Relaxed structures from a DFT study of Co on Ge's site at the 90° Shockley partial in Ge (Fd-3m)

They can include metastable forms and reference structures, such as a clean host or a free molecule. Learned potentials proposed many of the starting structures, and made any amorphous part.

The defect in the dipole's cell (CoGe575, net moment 1.6 μB), relaxed in r2SCAN:
576
Lattice="19.6782 -19.7375 0.0104 21.9969 19.7375 -0.0297 0 0 16.0607" pbc="T T T"
Ge 20.496 -16.856 0.011
Ge 22.78 -16.018 0.012
Ge 15.713 -13.592 0.006
Ge 22.692 -13.557 0.008
Ge 18.034 -12.753 0.009
Ge 24.973 -12.689 0.006
Ge 11.008 -10.313 0.013
Ge 18.016 -10.282 0.007
Ge 24.954 -10.243 0.004
Ge 20.34 -9.456 0.006
Ge 20.383 -6.991 0.007
Ge 27.29 -6.976 -0.002
Ge 15.736 -6.167 0.001
Ge 22.71 -6.162 0.002
Ge 29.599 -6.169 0.021
Ge 8.619 -6.147 0.007
Ge 36.331 -3.815 -0.012
Ge 15.843 -3.695 0.003
Ge 22.83 -3.699 0.003
Ge 29.669 -3.717 0.034
Ge 3.833 -2.877 0.019
Ge 18.217 -2.884 0.002
Ge 25.166 -2.869 -0.007
Ge 18.536 -0.43 0.01
Ge 1.123 0.412 0.026
Ge 20.873 0.412 -0.01
Ge 35.472 2.775 -0.019
Ge 7.672 2.919 -0.005
Ge 21.161 2.867 0.002
Ge 14.361 3.017 0.017
Ge 30.62 3.566 -0.01
Ge 23.507 3.698 -0.001
Ge 37.782 3.673 -0.013
Ge 16.664 3.76 0.004
Ge 30.644 6.071 0.01
Ge 16.725 6.198 0.006
Ge 23.616 6.162 -0.001
Ge 32.988 6.916 -0.016
Ge 19.031 7 -0.001
Ge 25.957 6.973 -0.001
Ge 19.053 9.449 0.001
Ge 25.988 9.443 -0.003
Ge 12.16 9.461 -0.014
Ge 14.461 10.256 0.021
Ge 21.356 10.278 -0.007
Ge 28.321 10.259 0.006
Ge 21.32 12.737 -0.01
Ge 28.295 12.738 -0.006
Ge 16.727 13.493 -0.012
Ge 23.625 13.563 -0.013
Ge 23.525 16.025 -0.016
Ge 18.896 16.833 -0.021
Ge 31.962 -2.881 0.149
Ge 3.49 -0.413 0.08
Ge 7.952 0.449 0.072
Ge 14.434 12.69 0.05
Ge 13.931 0.638 0.276
Ge 32.595 -0.515 0.74
Ge 11.609 0.647 1.306
Ge 34.84 -0.646 1.799
Ge 11.043 3 1.842
Ge 12.204 -6.089 1.942
Ge 12.241 -3.583 1.875
Ge 24.36 0.407 1.941
Ge 8.717 7.071 1.938
Ge 17.025 -16.864 2.01
Ge 19.324 -16.024 2.018
Ge 19.223 -13.564 2.013
Ge 26.124 -13.523 1.998
Ge 14.494 -12.809 2.014
Ge 21.529 -12.737 2.012
Ge 14.5 -10.31 2.008
Ge 21.502 -10.276 2.01
Ge 28.381 -10.243 1.983
Ge 16.839 -9.471 2.017
Ge 30.696 -9.488 2.003
Ge 9.842 -9.444 2.022
Ge 23.807 -9.439 2.011
Ge 30.696 -7.067 2.01
Ge 16.881 -6.99 2.02
Ge 23.843 -6.985 2.011
Ge 9.849 -6.932 2.01
Ge 19.227 -6.174 2.016
Ge 26.153 -6.163 2.004
Ge 5.038 -3.687 2.032
Ge 19.342 -3.705 2.02
Ge 26.257 -3.709 2.007
Ge 35.247 -3.038 2.025
Ge 21.694 -2.877 2.007
Ge 28.568 -2.903 2.039
Ge 7.361 -2.827 2.042
Ge 14.687 -2.821 1.988
Ge 21.986 -0.42 1.992
Ge 28.838 -0.441 1.973
Ge 17.501 0.418 2.039
Ge 39.333 0.407 1.96
Ge 4.261 2.888 2.013
Ge 17.724 2.876 2.015
Ge 24.661 2.863 1.999
Ge 34.149 3.505 1.99
Ge 27.049 3.648 1.994
Ge 20.045 3.699 2.01
Ge 6.507 3.77 1.98
Ge 13.274 3.896 1.998
Ge 34.151 6.031 1.988
Ge 27.13 6.13 1.999
Ge 20.151 6.157 2.007
Ge 13.3 6.302 2.011
Ge 29.492 6.919 2.03
Ge 15.611 7.031 2.014
Ge 22.47 6.99 2.004
Ge 29.509 9.424 2.012
Ge 15.614 9.46 2.023
Ge 22.506 9.454 2.003
Ge 17.911 10.27 2.01
Ge 24.826 10.279 2
Ge 17.872 12.714 2.008
Ge 24.801 12.748 1.999
Ge 20.157 13.553 1.998
Ge 27.121 13.581 2
Ge 20.053 16.007 1.988
Ge 22.333 16.846 1.988
Ge 21.994 19.308 1.986
Ge 32.981 -6.262 2.093
Ge 32.966 -3.833 2.145
Ge 15.185 -0.389 2.086
Ge 4.667 0.435 2.086
Ge 31.683 2.755 2.094
Ge 7.083 -0.356 2.196
Ge 31.129 0.338 2.461
Ge 11.747 -0.359 3.61
Ge 11.138 -2.768 3.91
Ge 38.2 -0.439 3.948
Ge 27.682 0.381 3.947
Ge 35.809 0.355 3.855
Ge 9.887 3.855 3.863
Ge 9.873 6.279 3.922
Ge 20.501 -16.852 4.026
Ge 22.784 -16.013 4.029
Ge 15.723 -13.588 4.017
Ge 22.685 -13.56 4.021
Ge 18.043 -12.755 4.021
Ge 24.974 -12.729 4.016
Ge 11.009 -10.31 4.025
Ge 18.022 -10.287 4.019
Ge 24.94 -10.282 4.015
Ge 20.343 -9.463 4.018
Ge 27.234 -9.463 3.998
Ge 13.337 -9.435 4.006
Ge 20.383 -6.999 4.019
Ge 27.243 -7.034 4.01
Ge 13.357 -6.93 3.985
Ge 29.553 -6.299 4.013
Ge 22.704 -6.167 4.017
Ge 8.689 -6.058 4.029
Ge 15.72 -6.136 4.026
Ge 29.583 -3.892 4.027
Ge 15.8 -3.653 4.035
Ge 22.816 -3.707 4.014
Ge 8.676 -3.535 4.023
Ge 3.804 -2.885 4.028
Ge 18.196 -2.868 4.029
Ge 25.138 -2.882 4.009
Ge 3.465 -0.421 4.031
Ge 25.367 -0.423 3.992
Ge 1.133 0.42 4.002
Ge 20.884 0.411 4.034
Ge 28.167 2.817 4.038
Ge 35.482 2.822 3.973
Ge 14.296 2.906 3.983
Ge 21.169 2.868 4.016
Ge 7.62 3.018 4.014
Ge 16.61 3.705 4.018
Ge 23.514 3.697 4.005
Ge 37.803 3.68 3.985
Ge 16.702 6.159 4.019
Ge 23.625 6.166 4.007
Ge 32.998 6.917 4.005
Ge 19.014 6.974 4.013
Ge 25.968 6.983 4.001
Ge 12.162 7.072 4.016
Ge 19.044 9.427 4.012
Ge 12.157 9.491 4.021
Ge 26.006 9.463 4.003
Ge 14.471 10.246 4.037
Ge 21.346 10.266 4.011
Ge 28.344 10.299 4.008
Ge 21.312 12.726 4.006
Ge 28.342 12.795 4.003
Ge 16.733 13.509 4.03
Ge 23.614 13.554 4.003
Ge 23.507 16.013 3.996
Ge 18.912 16.843 4.001
Ge 36.351 -3.79 4.051
Ge 18.512 -0.414 4.087
Ge 14.043 0.443 4.066
Ge 30.608 3.58 4.134
Ge 30.641 6.083 4.075
Ge 14.455 12.67 4.066
Ge 31.813 -2.994 4.176
Ge 8.048 0.629 4.3
Ge 31.232 -0.651 4.747
Ge 10.36 0.638 5.341
Ge 28.919 -0.64 5.773
Ge 10.922 2.981 5.871
Ge 17.01 -16.866 6.031
Ge 19.314 -16.032 6.035
Ge 19.218 -13.57 6.033
Ge 26.12 -13.51 6.039
Ge 14.55 -12.748 6.026
Ge 21.524 -12.745 6.032
Ge 14.528 -10.268 6.013
Ge 21.492 -10.286 6.03
Ge 28.387 -10.256 6.002
Ge 16.861 -9.452 6.025
Ge 23.796 -9.459 6.022
Ge 30.688 -9.46 6.037
Ge 9.842 -9.446 6.034
Ge 16.897 -6.981 6.023
Ge 23.822 -7.009 6.026
Ge 30.686 -7.038 6.044
Ge 9.85 -6.94 6.033
Ge 19.239 -6.17 6.025
Ge 26.128 -6.204 6.018
Ge 12.199 -6.095 6.009
Ge 26.192 -3.767 6.023
Ge 5.019 -3.706 6.026
Ge 19.354 -3.708 6.026
Ge 12.23 -3.591 5.985
Ge 28.493 -3.021 6.009
Ge 21.702 -2.876 6.025
Ge 35.181 -2.928 6.025
Ge 7.323 -2.822 6.019
Ge 34.913 -0.456 5.954
Ge 21.995 -0.422 6.037
Ge 24.326 0.423 6.017
Ge 39.364 0.409 5.951
Ge 4.263 2.9 6.028
Ge 17.709 2.869 6.03
Ge 24.638 2.878 6.023
Ge 13.233 3.74 5.999
Ge 20.04 3.69 6.022
Ge 27.008 3.689 6.018
Ge 34.314 3.66 6.021
Ge 6.516 3.791 6.043
Ge 34.227 6.137 6.011
Ge 13.268 6.187 6.008
Ge 20.148 6.153 6.021
Ge 27.112 6.16 6.019
Ge 8.731 7.047 5.957
Ge 15.578 6.983 6.027
Ge 22.471 6.98 6.016
Ge 29.463 6.974 6.043
Ge 15.6 9.423 6.04
Ge 22.504 9.445 6.016
Ge 29.498 9.459 6.024
Ge 17.904 10.236 6.021
Ge 24.825 10.267 6.013
Ge 17.881 12.677 6.019
Ge 24.794 12.736 6.009
Ge 20.158 13.55 6.014
Ge 27.112 13.565 6.009
Ge 20.069 16.01 6.009
Ge 22.349 16.85 6.008
Ge 22.044 19.318 5.988
Ge 32.988 -6.27 6.082
Ge 32.962 -3.849 6.131
Ge 14.644 -2.819 6.069
Ge 6.799 -0.383 6.128
Ge 4.49 0.43 6.068
Ge 17.336 0.423 6.101
Ge 31.988 2.803 6.123
Ge 14.907 -0.351 6.206
Ge 32.638 0.391 6.416
Ge 10.229 -0.391 7.621
Ge 10.859 -2.804 7.916
Ge 27.939 0.354 7.86
Ge 36.037 0.374 7.939
Ge 9.889 3.841 7.913
Ge 20.495 -16.856 8.048
Ge 22.779 -16.02 8.045
Ge 15.729 -13.571 8.042
Ge 22.69 -13.559 8.041
Ge 18.047 -12.743 8.044
Ge 24.971 -12.694 8.038
Ge 11.011 -10.3 8.045
Ge 18.021 -10.273 8.04
Ge 24.949 -10.249 8.034
Ge 13.348 -9.459 8.024
Ge 20.344 -9.453 8.038
Ge 27.252 -9.43 8.01
Ge 13.384 -6.97 8.001
Ge 20.382 -6.988 8.04
Ge 27.278 -6.989 8.026
Ge 15.739 -6.163 8.034
Ge 22.707 -6.163 8.036
Ge 29.586 -6.189 8.048
Ge 8.619 -6.145 8.038
Ge 36.337 -3.804 8.004
Ge 8.534 -3.668 8.028
Ge 15.846 -3.692 8.036
Ge 22.819 -3.699 8.039
Ge 18.221 -2.882 8.037
Ge 25.151 -2.874 8.029
Ge 18.542 -0.429 8.048
Ge 25.526 -0.426 7.963
Ge 38.341 -0.439 7.987
Ge 20.881 0.411 8.033
Ge 28.209 2.824 7.984
Ge 35.515 2.814 8.036
Ge 7.671 2.919 8.026
Ge 21.158 2.867 8.034
Ge 14.36 3.016 8.048
Ge 30.62 3.604 8.048
Ge 23.502 3.698 8.031
Ge 37.819 3.698 8.026
Ge 16.663 3.76 8.035
Ge 30.646 6.102 8.03
Ge 16.724 6.198 8.037
Ge 23.614 6.162 8.029
Ge 9.865 6.264 7.967
Ge 33 6.931 8.018
Ge 12.165 7.038 8.01
Ge 19.032 6.997 8.03
Ge 25.953 6.976 8.029
Ge 19.055 9.445 8.032
Ge 25.987 9.447 8.026
Ge 12.161 9.461 8.018
Ge 14.466 10.245 8.048
Ge 21.357 10.277 8.024
Ge 28.318 10.268 8.034
Ge 21.322 12.737 8.023
Ge 28.294 12.745 8.023
Ge 16.732 13.499 8.012
Ge 23.626 13.564 8.02
Ge 23.528 16.026 8.019
Ge 18.905 16.83 8.01
Ge 29.625 -3.742 8.054
Ge 3.834 -2.876 8.053
Ge 3.489 -0.412 8.118
Ge 1.121 0.413 8.072
Ge 7.949 0.449 8.102
Ge 14.446 12.675 8.075
Ge 31.939 -2.992 8.174
Ge 13.932 0.637 8.307
Ge 32.512 -0.647 8.669
Ge 11.608 0.646 9.336
Ge 34.793 -0.641 9.768
Ge 12.241 -3.582 9.906
Ge 11.043 2.999 9.873
Ge 26.123 -13.523 10.03
Ge 14.497 -12.805 10.049
Ge 21.529 -12.736 10.046
Ge 14.502 -10.306 10.041
Ge 21.503 -10.275 10.043
Ge 28.38 -10.243 10.014
Ge 30.693 -9.487 10.035
Ge 23.808 -9.438 10.044
Ge 30.692 -7.066 10.043
Ge 23.845 -6.983 10.043
Ge 9.85 -6.931 10.042
Ge 26.156 -6.161 10.035
Ge 12.204 -6.088 9.974
Ge 26.259 -3.706 10.038
Ge 35.236 -3.032 10.028
Ge 21.697 -2.875 10.048
Ge 14.687 -2.821 10.02
Ge 22.005 -0.42 10.038
Ge 28.818 -0.438 9.987
Ge 24.388 0.405 9.996
Ge 39.333 0.405 10.038
Ge 4.261 2.888 10.046
Ge 17.723 2.877 10.048
Ge 24.664 2.863 10.025
Ge 34.161 3.516 10.035
Ge 27.049 3.65 10.017
Ge 20.045 3.699 10.043
Ge 6.508 3.77 10.012
Ge 13.273 3.896 10.029
Ge 34.154 6.04 10.024
Ge 27.13 6.132 10.023
Ge 20.151 6.157 10.039
Ge 13.3 6.302 10.042
Ge 15.611 7.031 10.046
Ge 22.47 6.99 10.036
Ge 8.716 7.07 9.97
Ge 29.507 9.433 10.037
Ge 22.506 9.454 10.035
Ge 17.911 10.27 10.037
Ge 24.827 10.279 10.032
Ge 17.872 12.713 10.035
Ge 24.801 12.747 10.031
Ge 20.157 13.552 10.031
Ge 27.122 13.581 10.033
Ge 20.053 16.005 10.024
Ge 22.332 16.846 10.024
Ge 21.995 19.308 10.042
Ge 17.026 -16.866 10.059
Ge 19.324 -16.024 10.057
Ge 19.224 -13.564 10.05
Ge 16.84 -9.469 10.05
Ge 9.842 -9.442 10.055
Ge 16.883 -6.988 10.054
Ge 32.987 -6.297 10.118
Ge 19.229 -6.172 10.05
Ge 5.039 -3.687 10.065
Ge 19.345 -3.703 10.057
Ge 28.572 -2.9 10.071
Ge 7.362 -2.828 10.074
Ge 15.185 -0.388 10.118
Ge 4.67 0.435 10.12
Ge 17.501 0.419 10.073
Ge 31.689 2.799 10.124
Ge 29.488 6.933 10.056
Ge 15.615 9.459 10.056
Ge 32.979 -3.88 10.172
Ge 7.085 -0.356 10.228
Ge 31.11 0.386 10.335
Ge 11.746 -0.359 11.64
Ge 11.137 -2.768 11.941
Ge 35.657 0.291 11.94
Ge 9.888 3.854 11.894
Ge 24.979 -12.721 12.048
Ge 24.949 -10.271 12.046
Ge 13.333 -9.44 12.039
Ge 27.244 -9.446 12.029
Ge 27.263 -7.01 12.041
Ge 13.356 -6.933 12.017
Ge 29.573 -6.258 12.046
Ge 25.16 -2.875 12.047
Ge 25.44 -0.422 12.042
Ge 38.116 -0.45 11.99
Ge 1.143 0.421 12.043
Ge 27.783 0.387 12.026
Ge 35.441 2.776 12.034
Ge 14.296 2.906 12.013
Ge 21.173 2.868 12.047
Ge 7.621 3.018 12.045
Ge 16.609 3.707 12.05
Ge 23.52 3.696 12.035
Ge 37.769 3.654 12.022
Ge 23.628 6.165 12.038
Ge 9.873 6.279 11.953
Ge 32.99 6.91 12.041
Ge 19.013 6.977 12.044
Ge 25.972 6.98 12.032
Ge 12.161 7.072 12.046
Ge 19.042 9.43 12.042
Ge 26.007 9.46 12.034
Ge 21.345 10.266 12.042
Ge 28.346 10.295 12.041
Ge 21.311 12.725 12.038
Ge 28.343 12.792 12.034
Ge 23.614 13.551 12.035
Ge 23.506 16.011 12.03
Ge 18.9 16.843 12.03
Ge 20.505 -16.852 12.062
Ge 22.787 -16.01 12.063
Ge 15.706 -13.609 12.053
Ge 22.689 -13.555 12.054
Ge 18.03 -12.766 12.055
Ge 11.007 -10.316 12.057
Ge 18.017 -10.295 12.052
Ge 20.341 -9.465 12.051
Ge 20.387 -7 12.051
Ge 22.71 -6.163 12.05
Ge 8.689 -6.059 12.061
Ge 15.718 -6.138 12.058
Ge 29.63 -3.838 12.06
Ge 36.34 -3.792 12.065
Ge 15.798 -3.654 12.067
Ge 22.831 -3.703 12.051
Ge 8.676 -3.536 12.054
Ge 3.804 -2.887 12.061
Ge 18.194 -2.868 12.063
Ge 3.472 -0.423 12.067
Ge 18.514 -0.414 12.121
Ge 14.04 0.443 12.096
Ge 20.889 0.411 12.07
Ge 28.179 2.838 12.055
Ge 30.633 6.088 12.089
Ge 16.702 6.161 12.052
Ge 12.155 9.491 12.052
Ge 14.469 10.245 12.072
Ge 14.449 12.667 12.107
Ge 16.726 13.508 12.051
Ge 31.877 -2.951 12.172
Ge 30.597 3.597 12.181
Ge 8.051 0.629 12.331
Ge 31.574 -0.506 12.588
Ge 10.362 0.638 13.373
Ge 29.152 -0.566 13.841
Ge 10.923 2.981 13.902
Ge 14.511 -10.298 14.043
Ge 28.386 -10.255 14.032
Ge 26.157 -6.17 14.05
Ge 12.197 -6.097 14.04
Ge 12.228 -3.593 14.016
Ge 7.324 -2.823 14.05
Ge 34.607 -0.566 14.007
Ge 24.351 0.419 14.048
Ge 39.335 0.397 13.969
Ge 13.234 3.741 14.03
Ge 27.015 3.684 14.049
Ge 34.183 6.061 14.043
Ge 13.268 6.187 14.038
Ge 8.731 7.049 13.988
Ge 22.473 6.98 14.046
Ge 22.505 9.444 14.047
Ge 24.827 10.264 14.044
Ge 17.874 12.682 14.047
Ge 24.795 12.733 14.039
Ge 20.153 13.55 14.043
Ge 27.114 13.561 14.04
Ge 20.057 16.008 14.038
Ge 22.339 16.848 14.037
Ge 22.026 19.315 14.011
Ge 16.998 -16.876 14.06
Ge 19.305 -16.036 14.065
Ge 19.216 -13.572 14.063
Ge 26.121 -13.508 14.069
Ge 14.51 -12.789 14.056
Ge 21.524 -12.742 14.062
Ge 21.499 -10.28 14.06
Ge 9.841 -9.452 14.066
Ge 16.847 -9.468 14.055
Ge 30.684 -9.458 14.066
Ge 23.806 -9.445 14.053
Ge 16.891 -6.993 14.053
Ge 23.845 -6.99 14.057
Ge 30.681 -7.036 14.076
Ge 9.849 -6.945 14.064
Ge 32.973 -6.258 14.117
Ge 19.235 -6.176 14.055
Ge 5.02 -3.709 14.057
Ge 19.355 -3.711 14.056
Ge 26.256 -3.723 14.054
Ge 35.189 -2.962 14.058
Ge 21.705 -2.877 14.055
Ge 28.572 -2.944 14.05
Ge 14.641 -2.82 14.099
Ge 22.012 -0.423 14.066
Ge 4.5 0.431 14.098
Ge 17.33 0.424 14.128
Ge 31.847 2.563 14.108
Ge 4.267 2.9 14.058
Ge 17.71 2.87 14.06
Ge 24.646 2.875 14.052
Ge 34.187 3.553 14.053
Ge 20.042 3.692 14.051
Ge 6.519 3.793 14.073
Ge 20.149 6.155 14.051
Ge 27.115 6.155 14.05
Ge 15.576 6.986 14.06
Ge 29.47 6.959 14.078
Ge 15.597 9.427 14.075
Ge 29.5 9.447 14.057
Ge 17.901 10.24 14.051
Ge 32.952 -3.835 14.171
Ge 6.804 -0.384 14.159
Ge 14.902 -0.351 14.235
Co 32.412 0.294 14.585
Ge 10.231 -0.392 15.652
Ge 10.859 -2.805 15.947
Ge 35.93 0.326 15.912
Ge 27.989 0.361 15.894
Ge 9.89 3.842 15.943
Ge 27.257 -9.421 16.04
Ge 13.382 -6.976 16.03
Ge 25.556 -0.425 15.995
Ge 38.276 -0.443 15.984
Ge 28.21 2.829 16.028
Ge 9.865 6.265 15.997
Ge 12.165 7.039 16.04
Ge 13.342 -9.467 16.052
Ge 8.535 -3.669 16.058
